Relaxed structures: AgAuPbO2

In AgAuPbO2, a fraction x of the Pb atoms was replaced by Sn. Every composition used one cell of 10 atoms with 2 of these sites, and the atoms and the lattice relaxed.

AgAuPbO2 (C2/c), relaxed in BEEF-vdW (VASP):
{"group": "C2/c", "cell": {"a": 8.738, "b": 9.333, "c": 6.429, "beta": 132.37}, "sites": [["Ag", "4d", 0.25, 0.25, 0.5], ["Au", "4a", 0, 0, 0], ["O", "8f", 0.194, 0.4394, 0.2606], ["Pb", "4e", 0, 0.3879, 0.75]]}

Ag2Au2SnPbO4 (C2), relaxed in BEEF-vdW (VASP):
{"group": "C2", "cell": {"a": 8.621, "b": 9.339, "c": 6.274, "beta": 131.91}, "sites": [["Ag", "4c", 0.2478, 0.2508, 0.2447], ["Au", "4c", 0.002, 0.9967, 0.248], ["O", "4c", 0.1874, 0.555, 0.5137], ["O", "4c", 0.1905, 0.4412, 0.9973], ["Pb", "2a", 0, 0.6169, 0], ["Sn", "2b", 0, 0.3959, 0.5]]}

AgAuSnO2 (C2/c), relaxed in BEEF-vdW (VASP):
{"group": "C2/c", "cell": {"a": 8.474, "b": 9.378, "c": 6.098, "beta": 130.88}, "sites": [["Ag", "4d", 0.25, 0.25, 0.5], ["Au", "4a", 0, 0, 0], ["O", "8f", 0.1851, 0.4466, 0.2518], ["Sn", "4e", 0, 0.3928, 0.75]]}
